Relaxed point defects in CdTeO4 (P2/c)

Each is one defect in a periodic cell, named by the atoms that it adds and removes. Nearby atoms may have rearranged, and its site needn't be the most stable one. Unless it was free, the lattice is the bulk crystal's, which may come from another functional.

Cd in place of one O atom (Cd13O47Te12, charge +4), loosely relaxed in r2SCAN:
72
Lattice="5.4734 -5.8622 -5.1512 5.4734 5.8622 -5.1512 4.2165 0 10.3554" pbc="T T T"
O 9.488 -0.821 -8.381
Te 8.172 1.976 -6.51
Cd 10.257 -1.209 -6.442
O 9.511 0.846 -5.853
O 9.023 -2.525 -5.361
O 6.967 2.328 -4.947
O 6.909 -3.522 -4.789
O 11.759 -0.837 -4.705
O 6.722 -0.732 -4.615
O 6.664 5.05 -4.539
Cd 5.255 -4.909 -4.002
Te 7.859 -1.967 -3.917
Cd 5.325 1.036 -3.868
Cd 10.431 1.089 -3.908
Te 7.861 3.771 -3.935
O 4.07 -0.818 -3.188
O 9.074 -0.792 -3.18
O 3.854 -3.511 -2.92
O 8.801 2.353 -2.891
O 8.86 -3.41 -2.813
O 3.742 2.346 -2.818
O 6.694 -2.39 -2.278
O 6.677 3.455 -2.315
O 11.641 0.824 -2.141
O 6.503 0.747 -2.01
Cd 5.099 -0.961 -1.272
Cd 10.389 -0.825 -1.345
Te 2.563 1.917 -1.266
Te 7.688 1.951 -1.294
Cd 7.509 5.366 -1.348
Te 7.949 -3.319 -1.152
O 8.945 0.838 -0.569
O 3.738 0.715 -0.507
O 3.605 -2.396 -0.274
O 8.593 3.547 -0.328
O 8.77 -2.005 -0.146
O 6.644 -3.359 0.236
O 6.558 2.33 0.294
O 11.609 2.374 0.257
O 6.234 -0.742 0.624
O 11.3 -0.817 0.654
Te 12.468 -2.059 1.334
Cd 10.057 1.048 1.346
Cd 4.927 1.051 1.297
Te 7.459 3.775 1.334
Te 7.471 -1.822 1.437
O 8.619 5.061 1.96
O 3.454 -0.801 2.129
O 8.565 -0.566 2.157
O 8.458 -3.35 2.29
O 8.416 2.369 2.35
O 6.286 -2.404 2.844
O 6.273 3.461 2.842
O 11.429 3.432 2.868
O 11.354 -2.419 2.955
O 11.259 0.703 3.171
O 6.012 0.793 3.185
Te 7.303 -3.851 3.846
Cd 4.95 -1.084 3.909
Cd 9.803 -1.002 3.9
Te 7.237 1.968 3.92
Cd 9.767 4.714 3.869
O 8.448 -5.132 4.472
O 8.415 0.76 4.631
O 3.371 1.021 4.573
O 8.226 -2.384 4.858
O 8.145 3.456 4.907
O 6.05 2.335 5.475
O 5.889 -0.776 5.81
Te 7.099 -2.019 6.448
Cd 4.533 0.981 6.55
O 5.601 0.697 8.412

Cd in place of one O atom (Cd13O47Te12, charge +3, atomic moments summing to 0.8 μB), loosely relaxed in r2SCAN:
72
Lattice="5.4734 -5.8622 -5.1512 5.4734 5.8622 -5.1512 4.2165 0 10.3554" pbc="T T T"
O 9.481 -0.791 -8.369
Te 8.16 1.989 -6.496
Cd 10.254 -1.17 -6.422
O 9.496 0.869 -5.832
O 9.007 -2.484 -5.357
O 6.963 2.341 -4.929
O 6.908 -3.497 -4.781
O 11.765 -0.821 -4.683
O 6.743 -0.705 -4.647
O 6.66 5.064 -4.53
Cd 5.27 -4.876 -3.984
Te 7.858 -1.928 -3.875
Cd 5.323 1.031 -3.868
Cd 10.429 1.088 -3.863
Te 7.863 3.79 -3.926
O 4.057 -0.799 -3.165
O 9.084 -0.72 -3.206
O 3.85 -3.494 -2.898
O 8.793 2.374 -2.875
O 8.87 -3.318 -2.81
O 3.753 2.374 -2.803
O 6.68 -2.272 -2.304
O 6.677 3.488 -2.3
O 6.488 0.786 -2.004
O 11.569 0.813 -2.042
Cd 10.269 -0.915 -1.319
Te 7.679 1.977 -1.281
Cd 7.507 5.399 -1.344
Te 7.774 -3.514 -1.204
Cd 5.111 -0.936 -1.244
Te 2.562 1.957 -1.247
O 13.908 0.741 -0.645
O 8.908 0.837 -0.554
O 3.735 0.746 -0.502
O 3.591 -2.374 -0.273
O 8.592 3.564 -0.317
O 8.64 -2.146 -0.22
O 6.536 -3.347 0.324
O 6.551 2.357 0.308
O 11.607 2.382 0.297
O 11.306 -0.823 0.628
O 6.22 -0.71 0.658
Te 12.482 -2.044 1.336
Cd 10.051 1.027 1.336
Cd 4.897 1.098 1.322
Te 7.464 3.798 1.346
Te 7.447 -1.873 1.384
O 8.613 5.084 1.982
O 3.461 -0.787 2.122
O 8.613 -0.656 2.084
O 8.417 -3.398 2.301
O 8.433 2.385 2.348
O 6.298 -2.379 2.884
O 11.351 -2.4 2.945
O 6.298 3.483 2.868
O 11.425 3.451 2.887
O 11.246 0.723 3.173
O 6.07 0.809 3.156
Te 7.276 -3.853 3.865
Cd 4.961 -1.012 3.907
Cd 9.78 -1.009 3.895
Te 7.261 1.991 3.919
Cd 9.771 4.758 3.872
O 8.437 0.769 4.616
O 3.503 0.992 4.591
O 8.225 -2.385 4.882
O 8.181 3.463 4.923
O 6.089 2.34 5.481
O 5.885 -0.768 5.831
Te 7.096 -2.008 6.463
Cd 4.534 1.023 6.557
O 5.602 0.734 8.418

Cd in place of one Te atom (Cd13O48Te11, charge -4), loosely relaxed in r2SCAN:
72
Lattice="5.4734 -5.8622 -5.1512 5.4734 5.8622 -5.1512 4.2165 0 10.3554" pbc="T T T"
O 9.519 -0.817 -8.372
Cd 10.56 -1.052 -6.418
Te 8.091 2.008 -6.419
O 9.312 0.819 -5.754
O 9.24 -2.603 -5.636
O 6.871 -3.572 -5.095
O 6.937 2.416 -4.864
O 6.502 -0.521 -4.687
O 11.829 -0.794 -4.598
O 6.706 5.085 -4.538
Cd 7.896 -1.848 -3.851
Cd 5.317 0.993 -3.885
Cd 5.512 -4.695 -3.771
Cd 10.477 0.993 -3.814
Te 7.896 3.864 -3.85
O 3.965 -0.795 -3.103
O 9.291 -0.521 -3.016
O 3.738 2.288 -3.017
O 3.742 -3.481 -2.85
O 8.856 2.416 -2.835
O 8.921 -3.571 -2.605
O 6.746 3.485 -2.286
O 6.552 -2.602 -2.064
O 6.554 -5.243 -1.923
O 6.479 0.819 -1.946
O 11.624 0.797 -1.878
Te 7.672 -3.892 -1.258
Cd 5.232 -1.053 -1.282
Cd 10.168 -1.093 -1.256
Te 2.646 1.969 -1.291
Te 7.701 2.008 -1.28
O 3.764 0.619 -0.625
O 8.85 0.815 -0.495
O 3.573 -2.377 -0.262
O 8.669 3.507 -0.293
O 8.626 -2.409 -0.141
O 6.578 2.38 0.302
O 11.559 2.383 0.381
O 6.58 -3.574 0.469
O 11.357 -0.802 0.574
O 6.272 -0.816 0.671
Cd 4.807 1.167 1.223
Te 12.544 -2.036 1.287
Cd 10.004 0.957 1.327
Te 7.522 3.869 1.279
Te 7.463 -2.036 1.368
O 3.613 -0.778 1.99
O 8.651 -0.802 2.08
O 8.688 5.071 2.053
O 8.45 2.383 2.276
O 8.465 -3.456 2.447
O 11.381 -2.41 2.797
O 6.356 3.5 2.83
O 11.341 3.507 2.949
O 6.336 -2.357 2.964
O 6.051 0.817 3.066
O 11.158 0.817 3.149
Te 7.24 2.017 3.819
Cd 9.839 -1.092 3.91
Cd 4.731 -0.913 3.861
Cd 9.804 4.949 3.946
Te 7.296 -3.844 3.989
O 8.386 0.796 4.534
O 8.484 -5.045 4.74
O 3.314 0.719 4.746
O 8.198 3.505 4.842
O 8.179 -2.361 4.976
O 6.071 2.405 5.361
O 5.848 -0.79 5.754
Te 7.014 -1.992 6.527
Cd 4.53 1.094 6.479
O 5.748 0.718 8.211

Cd in place of one Te atom (Cd13O48Te11, charge -3, atomic moments summing to 0.9 μB), loosely relaxed in r2SCAN:
72
Lattice="5.4734 -5.8622 -5.1512 5.4734 5.8622 -5.1512 4.2165 0 10.3554" pbc="T T T"
O 9.519 -0.811 -8.387
Cd 10.575 -1.047 -6.446
Te 8.097 2.009 -6.421
O 9.338 0.828 -5.766
O 9.256 -2.59 -5.623
O 6.876 -3.498 -5.076
O 6.939 2.413 -4.864
O 6.689 -0.455 -4.729
O 11.772 -0.816 -4.563
O 6.706 5.088 -4.547
Cd 7.898 -1.902 -3.851
Cd 5.342 0.986 -3.882
Cd 5.503 -4.709 -3.792
Cd 10.451 0.986 -3.817
Te 7.896 3.871 -3.85
O 4.02 -0.816 -3.137
O 9.1 -0.451 -2.97
O 3.748 2.292 -3.005
O 3.743 -3.494 -2.861
O 8.854 2.414 -2.834
O 8.921 -3.495 -2.621
O 6.748 3.486 -2.288
O 6.538 -2.589 -2.079
O 6.571 -5.233 -1.943
O 6.452 0.83 -1.934
O 11.605 0.774 -1.902
Te 7.659 -3.874 -1.256
Cd 10.154 -1.111 -1.277
Cd 5.218 -1.048 -1.255
Te 2.661 1.987 -1.293
Te 7.695 2.008 -1.278
O 3.749 0.628 -0.606
O 8.86 0.814 -0.51
O 3.572 -2.376 -0.261
O 8.648 3.511 -0.285
O 8.61 -2.392 -0.153
O 6.576 2.367 0.313
O 11.565 2.373 0.365
O 6.57 -3.57 0.455
O 11.35 -0.814 0.558
O 6.273 -0.81 0.686
Cd 4.816 1.152 1.243
Te 12.545 -2.035 1.281
Cd 10.004 0.946 1.327
Te 7.503 3.858 1.29
Te 7.463 -2.034 1.373
O 3.613 -0.775 1.998
O 8.677 5.065 2.042
O 8.657 -0.814 2.097
O 8.444 2.373 2.291
O 8.45 -3.473 2.431
O 11.399 -2.392 2.808
O 6.348 3.49 2.849
O 11.361 3.511 2.941
O 6.325 -2.377 2.963
O 6.058 0.811 3.091
O 11.148 0.816 3.166
Te 7.254 2.001 3.838
Cd 9.853 -1.11 3.93
Cd 4.731 -0.931 3.874
Cd 9.804 4.931 3.934
Te 7.281 -3.861 3.97
O 8.403 0.773 4.558
O 8.478 -5.051 4.716
O 3.336 0.751 4.711
O 8.209 3.485 4.843
O 8.186 -2.372 4.957
O 6.085 2.388 5.376
O 5.859 -0.796 5.766
Te 7.032 -2.003 6.516
Cd 4.53 1.071 6.479
O 5.725 0.752 8.248

Te in place of one O atom (Cd12O47Te13, charge +2), loosely relaxed in r2SCAN:
72
Lattice="5.4734 -5.8622 -5.1512 5.4734 5.8622 -5.1512 4.2165 0 10.3554" pbc="T T T"
O 9.53 -0.911 -8.317
Te 8.116 1.989 -6.47
Cd 10.692 -1.091 -6.423
O 9.409 0.863 -5.807
O 8.98 -2.068 -5.612
O 6.914 2.262 -4.902
O 6.717 -0.423 -4.701
O 11.813 -0.746 -4.575
O 6.726 4.923 -4.538
Te 7.894 -1.705 -4.05
Te 7.854 3.566 -3.857
Cd 10.494 0.969 -3.825
Cd 5.247 1.055 -3.765
Cd 4.87 -4.874 -3.685
O 9.097 -0.644 -3.123
O 4.004 -0.696 -3.048
O 3.623 2.376 -2.879
O 8.903 2.343 -2.807
O 3.856 -3.287 -2.75
O 6.707 3.347 -2.336
O 6.628 -5.231 -2.069
O 6.731 -2.559 -2.003
O 6.457 0.747 -1.906
O 11.615 0.853 -1.901
Te 2.319 2.151 -1.463
Cd 5.195 -1.154 -1.264
Cd 10.218 -1.032 -1.283
Te 7.693 1.944 -1.241
Te 7.68 -3.873 -1.095
O 8.843 0.725 -0.518
O 8.652 3.468 -0.316
O 3.548 -2.4 -0.21
O 3.688 0.741 -0.159
O 8.717 -2.446 -0.148
O 6.525 2.482 0.225
O 11.69 2.394 0.414
O 6.6 -3.572 0.495
O 11.471 -0.632 0.457
O 6.25 -0.905 0.639
Te 12.48 -1.964 1.214
Te 2.3 0.784 1.226
Cd 5.383 1.019 1.276
Cd 10.047 1.063 1.273
Te 7.519 3.902 1.283
Te 7.527 -2.005 1.388
O 3.331 -0.758 1.998
O 8.636 -0.681 2.006
O 8.693 5.094 2.006
O 8.418 2.375 2.253
O 8.49 -3.399 2.426
O 3.425 1.881 2.431
O 11.155 -2.293 2.595
O 6.321 3.471 2.809
O 11.373 3.488 2.935
O 6.366 -2.305 2.968
O 11.277 0.751 3.055
O 6.132 0.752 3.24
Cd 4.736 -0.972 3.896
Cd 9.754 -0.882 3.873
Te 7.3 2.042 3.857
Cd 9.787 4.887 3.857
Te 7.311 -3.786 3.957
O 8.618 -4.955 4.594
O 8.499 0.879 4.61
O 3.287 0.658 4.735
O 8.227 3.53 4.858
O 8.273 -2.307 4.994
O 6.092 2.446 5.352
O 5.89 -0.748 5.742
Cd 4.53 1.078 6.435
Te 7.066 -1.902 6.522
O 5.737 0.621 8.155

Te in place of one O atom (Cd12O47Te13, charge +4), loosely relaxed in r2SCAN:
72
Lattice="5.4734 -5.8622 -5.1512 5.4734 5.8622 -5.1512 4.2165 0 10.3554" pbc="T T T"
O 9.491 -0.786 -8.464
Cd 10.134 -1.065 -6.482
Te 8.149 1.974 -6.501
O 9.505 0.915 -5.793
O 9.081 -2.474 -5.36
O 6.898 2.321 -4.954
O 6.93 -3.426 -4.799
O 11.909 -0.799 -4.711
O 6.839 -0.633 -4.738
O 6.666 5.07 -4.478
Cd 5.304 -4.809 -4.012
Te 7.919 -1.849 -3.903
Cd 5.297 0.951 -3.88
Te 7.794 3.72 -3.947
Cd 10.452 1.158 -3.819
O 9.151 -0.64 -3.24
O 4.079 -0.828 -3.136
O 3.868 -3.503 -2.876
O 8.72 2.332 -2.9
O 8.855 -3.232 -2.814
O 3.771 2.364 -2.808
O 6.695 -2.034 -2.368
O 6.639 3.424 -2.266
O 6.426 0.739 -1.978
O 11.577 0.763 -2.016
Te 7.51 -3.467 -1.338
Cd 10.21 -0.975 -1.318
Te 7.631 1.911 -1.314
Te 7.56 5.345 -1.3
Cd 5.052 -0.928 -1.163
Te 2.577 1.973 -1.244
O 13.922 0.727 -0.639
O 8.957 0.932 -0.559
O 8.532 3.798 -0.451
O 3.711 0.754 -0.438
O 8.582 -2.29 -0.26
O 3.558 -2.37 -0.229
O 6.645 2.393 0.324
O 11.613 2.374 0.308
O 6.405 -3.242 0.351
O 11.277 -0.878 0.598
O 6.223 -0.64 0.704
Te 12.483 -2.061 1.318
Cd 10.094 0.968 1.342
Cd 4.898 1.215 1.328
Te 7.418 -1.896 1.362
Te 7.515 3.794 1.437
O 8.663 5.076 2.031
O 8.626 -0.704 2.05
O 8.39 -3.44 2.278
O 3.362 -0.875 2.286
O 8.481 2.368 2.351
O 6.294 -2.413 2.891
O 11.384 -2.385 2.942
O 11.435 3.431 2.905
O 6.311 3.483 2.875
O 6.063 0.859 3.132
O 11.285 0.68 3.159
Te 7.279 -3.88 3.867
Cd 9.786 -1.056 3.878
Cd 5.154 -0.968 3.934
Te 7.284 1.973 3.935
Cd 9.816 4.772 3.91
O 3.429 0.625 4.559
O 8.425 0.708 4.593
O 8.233 -2.402 4.888
O 8.196 3.432 4.909
O 6.101 2.304 5.481
O 5.894 -0.777 5.91
Te 7.118 -2.027 6.481
Cd 4.517 1.033 6.549
O 5.61 0.755 8.429

Te in place of one O atom (Cd12O47Te13, charge +6), loosely relaxed in r2SCAN:
72
Lattice="5.4734 -5.8622 -5.1512 5.4734 5.8622 -5.1512 4.2165 0 10.3554" pbc="T T T"
O 9.642 -1.155 -8.25
Te 8.185 2.057 -6.437
Cd 10.619 -1.055 -6.349
O 9.377 0.834 -5.715
O 8.751 -2.518 -5.39
O 6.97 2.234 -4.873
O 6.615 -1.018 -4.583
O 11.768 -0.738 -4.589
O 6.589 4.876 -4.502
Cd 5.426 0.85 -3.927
Cd 10.568 1.107 -3.851
Te 7.855 3.572 -3.806
Te 7.981 -1.831 -3.713
O 9.279 -0.742 -3.142
O 8.766 -3.623 -2.969
O 3.927 -0.604 -2.997
O 3.903 2.181 -2.909
O 8.966 2.432 -2.763
O 3.942 -3.272 -2.749
O 6.729 3.385 -2.279
O 6.849 -2.343 -2.236
O 6.637 -5.042 -2.072
O 6.597 0.716 -2.021
O 11.608 0.954 -1.938
Te 2.738 1.921 -1.494
Cd 5.183 -1.082 -1.282
Cd 10.427 -0.882 -1.207
Te 7.719 1.948 -1.213
Te 7.79 -3.752 -1.131
O 8.921 0.755 -0.525
O 8.725 -2.276 -0.275
O 3.585 0.733 -0.288
O 8.633 3.492 -0.267
O 3.562 -2.342 -0.163
O 6.502 2.444 0.236
O 6.569 -3.381 0.277
O 11.727 2.409 0.398
O 6.285 -0.721 0.55
O 11.584 -0.746 0.656
Te 12.578 -2.182 1.24
Te 1.859 0.702 1.244
Te 7.537 -1.839 1.308
Cd 13.354 0.738 1.333
Cd 5.211 1.087 1.317
Cd 10.018 1.193 1.321
Te 7.468 3.901 1.296
O 3.193 -0.58 1.933
O 8.723 -0.613 1.956
O 8.588 5.16 2.02
O 8.479 -3.3 2.283
O 8.426 2.421 2.274
O 11.426 -2.52 2.802
O 6.35 -2.224 2.85
O 6.301 3.433 2.851
O 11.411 0.761 3.032
O 11.408 3.506 2.969
O 6.116 0.701 3.205
Te 7.333 -3.658 3.847
Cd 9.883 -0.985 3.754
Te 7.321 1.943 3.829
Cd 9.69 4.79 3.831
Cd 4.754 -1.002 3.959
O 8.599 -4.857 4.498
O 8.561 0.776 4.519
O 3.454 0.816 4.598
O 8.214 -2.171 4.915
O 8.254 3.413 4.863
O 6.155 2.286 5.443
O 5.812 -0.726 5.877
Te 7.083 -1.875 6.526
Cd 4.495 1.04 6.558
O 5.559 0.8 8.596

Te in place of one O atom (Cd12O47Te13, charge -2), loosely relaxed in r2SCAN:
72
Lattice="5.4734 -5.8622 -5.1512 5.4734 5.8622 -5.1512 4.2165 0 10.3554" pbc="T T T"
O 9.561 -1.291 -8.262
Te 8.072 2.131 -6.447
Cd 10.607 -1.015 -6.319
O 9.389 0.935 -5.857
O 9.134 -2.299 -5.326
O 6.647 2.419 -5.287
O 6.978 -0.351 -4.911
O 11.847 -0.768 -4.494
Te 7.997 -1.646 -3.952
Cd 5.465 1.084 -3.908
Cd 10.444 1.219 -3.873
Te 6.139 -4.477 -3.68
Te 7.893 4.023 -3.74
O 4.194 -0.739 -3.249
O 9.26 -0.51 -3.174
O 3.611 2.045 -2.903
O 3.802 -3.269 -2.84
O 8.913 2.454 -2.691
O 9.017 -3.454 -2.566
O 6.848 -5.278 -1.997
O 6.619 0.747 -2.027
O 11.652 0.891 -1.985
O 6.499 -2.785 -1.94
O 6.735 3.477 -1.929
Cd 5.241 -1.109 -1.298
Cd 10.319 -0.968 -1.314
Te 2.566 1.619 -1.234
Te 7.724 1.999 -1.224
Te 7.863 -3.821 -1.141
O 4.013 0.62 -0.618
O 8.915 0.748 -0.54
O 3.546 -2.332 -0.331
O 8.72 -2.271 -0.208
O 8.761 3.436 -0.103
O 11.722 2.383 0.291
O 6.657 2.296 0.434
O 6.735 -3.535 0.495
O 11.537 -0.875 0.549
O 6.335 -0.756 0.588
O 1.257 -0.253 0.557
Te 7.557 -1.896 1.313
Cd 13.116 0.591 1.316
Cd 4.905 1.162 1.301
Cd 9.953 1.18 1.278
Te 12.423 -2.339 1.359
Te 7.524 3.852 1.363
O 3.714 -0.667 2.03
O 8.717 -0.649 2.009
O 8.656 5.044 2.19
O 8.551 -3.323 2.341
O 8.486 2.389 2.408
O 11.148 -2.53 2.706
O 11.33 3.517 2.743
O 6.405 -2.265 2.888
O 11.423 0.797 2.868
O 6.349 3.431 2.895
O 6.137 0.701 3.076
Te 7.362 -3.721 3.816
Cd 9.936 -0.949 3.797
Cd 4.715 -0.998 3.897
Te 7.277 1.894 3.862
Cd 9.804 4.67 4.052
O 8.614 -4.931 4.476
O 8.452 0.686 4.587
O 3.429 0.74 4.803
O 8.293 -2.294 4.883
O 8.161 3.319 4.947
O 6.026 2.219 5.365
O 5.946 -0.727 5.644
Te 7.115 -1.867 6.455
Cd 4.513 0.941 6.644
O 5.838 0.287 8.194

Te in place of one O atom (Cd12O47Te13, charge -4), loosely relaxed in r2SCAN:
72
Lattice="5.4734 -5.8622 -5.1512 5.4734 5.8622 -5.1512 4.2165 0 10.3554" pbc="T T T"
O 9.45 -0.889 -8.336
Te 8.026 1.955 -6.476
Cd 10.198 -1.443 -6.282
O 9.286 0.794 -5.768
O 8.946 -2.542 -5.086
O 6.772 2.396 -5.147
O 6.831 -0.512 -4.534
O 6.574 -3.147 -4.384
O 11.625 -0.927 -4.397
Cd 5.194 -4.817 -3.957
Te 7.934 4.137 -4.019
Cd 10.327 1.084 -3.868
Te 7.795 -1.895 -3.742
Cd 5.405 1.198 -3.708
O 4.138 -0.894 -3.234
O 9.05 -0.677 -3.083
O 3.741 -3.511 -2.877
O 3.618 2.328 -2.857
O 8.839 2.396 -2.745
O 8.974 -3.289 -2.642
O 11.597 0.809 -2.073
Te 6.753 -5.784 -1.974
O 6.893 -2.181 -1.984
O 6.654 0.546 -1.974
O 6.361 3.11 -2.041
Cd 10.268 -0.971 -1.344
Te 2.456 1.514 -1.266
Te 7.655 1.95 -1.304
Cd 5.177 -1.067 -1.204
Te 7.899 -3.636 -1.082
O 4.079 0.755 -0.738
O 8.929 0.831 -0.522
O 3.557 -2.421 -0.404
O 8.568 3.544 -0.274
O 8.793 -2.266 -0.035
O 1.613 -0.338 0.019
O 11.63 2.28 0.297
O 6.619 -3.38 0.451
O 11.428 -0.751 0.46
O 6.662 2.234 0.458
O 6.46 -0.665 0.612
Cd 10.009 0.956 1.327
Cd 4.906 1.212 1.296
Te 7.474 3.802 1.334
Te 12.398 -2.073 1.35
Te 7.51 -1.883 1.45
O 4.018 -0.789 1.701
O 8.639 5.065 2.012
O 8.673 -0.709 2.239
O 8.437 -3.426 2.376
O 8.521 2.391 2.396
O 11.089 -2.375 2.653
O 11.309 3.377 2.755
O 6.325 -2.336 2.947
O 6.378 3.431 2.935
O 11.229 0.635 3.081
O 6.164 0.755 3.133
Cd 4.651 -0.979 3.805
Te 7.263 -3.861 3.877
Te 7.321 1.954 3.922
Cd 9.776 4.677 3.862
Cd 9.91 -1.083 4.063
O 8.515 -5.094 4.464
O 8.481 0.76 4.709
O 3.649 0.948 4.691
O 8.218 -2.435 4.893
O 8.199 3.443 4.943
O 6.084 2.342 5.393
O 5.903 -0.887 5.588
Te 7.06 -2.012 6.45
Cd 4.557 1.062 6.578
O 5.943 0.243 7.907

Te in place of one O atom (Cd12O47Te13, charge +3, atomic moments summing to 0.9 μB), loosely relaxed in r2SCAN:
72
Lattice="5.4734 -5.8622 -5.1512 5.4734 5.8622 -5.1512 4.2165 0 10.3554" pbc="T T T"
Cd 10.265 0.943 -8.893
O 9.542 -0.943 -8.253
Te 8.126 1.97 -6.46
Cd 10.671 -1.113 -6.386
O 9.385 0.817 -5.769
O 9.012 -2.156 -5.411
O 6.937 2.204 -4.87
O 11.811 -0.734 -4.581
O 6.626 -0.597 -4.584
O 6.717 4.885 -4.549
Te 7.943 -1.683 -3.902
Cd 10.534 1.014 -3.846
Cd 5.223 1.058 -3.752
Te 7.856 3.539 -3.845
O 3.985 -0.708 -3.051
O 9.106 -0.578 -3.03
O 8.877 -3.911 -2.813
O 3.62 2.371 -2.821
O 8.928 2.356 -2.785
O 3.875 -3.31 -2.74
O 6.717 3.354 -2.318
O 6.841 -2.428 -2.161
O 6.612 -5.137 -2.09
O 6.481 0.749 -1.92
O 11.62 0.862 -1.929
Te 2.276 2.111 -1.453
Cd 5.173 -1.132 -1.277
Te 7.727 -3.838 -1.157
Cd 10.297 -0.977 -1.23
Te 7.705 1.944 -1.221
O 8.854 0.735 -0.484
O 8.65 3.476 -0.302
O 3.55 -2.419 -0.204
O 8.717 -2.403 -0.209
O 3.646 0.715 -0.197
O 6.522 2.483 0.235
O 6.562 -3.491 0.343
O 11.707 2.374 0.397
O 11.537 -0.6 0.505
O 6.251 -0.865 0.599
Te 12.489 -1.98 1.246
Te 2.257 0.738 1.186
Te 7.524 -1.972 1.346
Cd 5.347 1.037 1.272
Cd 10.056 1.087 1.308
Te 7.51 3.906 1.288
O 3.309 -0.743 1.989
O 8.644 -0.677 1.989
O 8.679 5.114 1.995
O 8.46 -3.407 2.345
O 8.423 2.393 2.275
O 11.153 -2.294 2.616
O 6.323 3.487 2.826
O 6.356 -2.304 2.916
O 11.374 3.45 2.931
O 11.271 0.72 3.1
O 6.119 0.765 3.237
Cd 9.771 4.842 3.833
Te 7.319 -3.773 3.918
Cd 4.745 -0.99 3.887
Cd 9.745 -0.891 3.872
Te 7.297 2.04 3.865
O 8.64 -4.941 4.529
O 8.494 0.868 4.618
O 3.322 0.692 4.67
O 8.238 3.514 4.894
O 8.267 -2.306 4.966
O 6.092 2.448 5.371
O 5.879 -0.773 5.744
Cd 4.528 1.055 6.415
Te 7.063 -1.925 6.514
O 5.717 0.594 8.155

Te in place of one O atom (Cd12O47Te13, charge +5, atomic moments summing to 0.8 μB), loosely relaxed in r2SCAN:
72
Lattice="5.4734 -5.8622 -5.1512 5.4734 5.8622 -5.1512 4.2165 0 10.3554" pbc="T T T"
O 9.503 -0.801 -8.458
Cd 10.047 -1.059 -6.452
Te 8.141 1.986 -6.506
O 9.498 0.934 -5.783
O 9.088 -2.522 -5.323
O 6.897 2.339 -4.95
O 6.935 -3.465 -4.784
O 11.885 -0.8 -4.764
O 6.811 -0.671 -4.691
O 6.668 5.089 -4.489
Cd 5.277 -4.819 -4.011
Te 7.8 3.748 -3.97
Te 7.893 -1.906 -3.894
Cd 5.285 0.964 -3.893
Cd 10.419 1.147 -3.823
O 4.08 -0.833 -3.161
O 9.133 -0.715 -3.209
O 3.849 -3.505 -2.886
O 8.716 2.363 -2.906
O 8.869 -3.323 -2.788
O 3.772 2.354 -2.807
O 6.696 -2.173 -2.324
O 6.651 3.498 -2.232
O 11.592 0.767 -2.062
O 6.442 0.757 -1.999
Te 7.681 -3.466 -1.253
Cd 10.269 -0.926 -1.308
Te 7.646 1.922 -1.318
Te 7.489 5.339 -1.336
Cd 5.071 -0.951 -1.212
Te 2.587 1.943 -1.244
O 13.907 0.723 -0.646
O 8.986 0.962 -0.567
O 3.729 0.722 -0.451
O 8.533 3.866 -0.457
O 3.571 -2.362 -0.235
O 8.672 -2.243 -0.209
O 6.489 -3.312 0.306
O 6.669 2.401 0.315
O 11.592 2.38 0.289
O 11.277 -0.862 0.63
O 6.234 -0.693 0.666
Te 12.48 -2.064 1.324
Cd 4.946 1.185 1.282
Te 7.447 -1.883 1.392
Cd 10.093 0.986 1.365
Te 7.516 3.813 1.429
O 8.638 5.119 2.018
O 8.61 -0.662 2.085
O 8.406 -3.418 2.286
O 3.341 -0.837 2.304
O 8.482 2.395 2.352
O 6.269 -2.428 2.853
O 11.421 3.436 2.897
O 6.298 3.489 2.852
O 11.391 -2.399 2.961
O 6.044 0.863 3.127
O 11.285 0.671 3.181
Te 7.272 -3.879 3.864
Cd 9.793 -1.057 3.892
Cd 5.144 -0.971 3.923
Te 7.274 1.979 3.928
Cd 9.794 4.763 3.904
O 3.339 0.722 4.57
O 8.416 0.715 4.585
O 8.213 -2.396 4.871
O 8.179 3.439 4.905
O 6.086 2.313 5.473
O 5.879 -0.771 5.895
Te 7.104 -2.025 6.469
Cd 4.54 1.038 6.568
O 5.613 0.729 8.44

Te in place of one O atom (Cd12O47Te13, charge -1, atomic moments summing to 0.8 μB), loosely relaxed in r2SCAN:
72
Lattice="5.4734 -5.8622 -5.1512 5.4734 5.8622 -5.1512 4.2165 0 10.3554" pbc="T T T"
O 9.448 -1.257 -8.214
Cd 10.681 -1.062 -6.385
Te 8.141 2.073 -6.417
O 9.401 0.795 -5.892
O 9.209 -2.356 -5.411
O 6.803 2.402 -5.154
O 6.975 -0.392 -4.891
O 11.84 -0.751 -4.515
Te 8.033 -1.719 -4.037
Cd 5.469 1.071 -3.915
Cd 10.46 1.165 -3.924
Te 8.023 4.015 -3.784
Te 6.167 -4.442 -3.716
O 4.215 -0.772 -3.228
O 9.208 -0.565 -3.19
O 3.834 -3.373 -2.877
O 3.614 2.033 -2.874
O 8.909 2.447 -2.787
O 9.043 -3.452 -2.592
O 6.796 3.513 -2.117
O 6.761 -5.158 -1.985
O 6.638 -2.623 -2.012
O 6.573 0.801 -2.012
O 11.625 0.896 -1.991
Cd 5.265 -1.083 -1.288
Cd 10.308 -0.967 -1.341
Te 7.731 2.034 -1.271
Te 2.566 1.654 -1.216
Te 7.885 -3.75 -1.148
O 8.924 0.79 -0.594
O 3.9 0.535 -0.542
O 3.751 -2.497 -0.313
O 8.748 -2.247 -0.183
O 8.734 3.479 -0.166
O 11.684 2.403 0.303
O 6.71 -3.479 0.45
O 6.63 2.362 0.357
O 11.457 -0.93 0.569
O 6.36 -0.708 0.588
O 0.864 -0.357 0.814
Te 7.546 -1.882 1.319
Cd 13.001 0.558 1.265
Cd 9.919 1.144 1.27
Cd 4.95 1.153 1.292
Te 7.524 3.87 1.341
Te 12.394 -2.368 1.37
O 8.713 -0.65 2.03
O 3.745 -0.639 2.115
O 8.67 5.048 2.171
O 8.517 -3.329 2.341
O 8.488 2.405 2.372
O 11.13 -2.599 2.736
O 6.375 -2.252 2.881
O 11.379 0.819 2.899
O 6.362 3.446 2.884
O 11.437 3.535 2.854
O 6.171 0.712 3.076
Te 7.322 -3.701 3.813
Cd 9.933 -0.958 3.806
Te 7.3 1.915 3.854
Cd 4.768 -0.939 3.961
Cd 9.796 4.67 4.052
O 8.564 -4.907 4.519
O 8.496 0.722 4.573
O 3.403 0.778 4.796
O 8.265 -2.281 4.878
O 8.164 3.334 4.966
O 6.041 2.189 5.368
O 5.957 -0.723 5.733
Te 7.135 -1.896 6.484
Cd 4.498 0.956 6.654
O 5.766 0.332 8.284
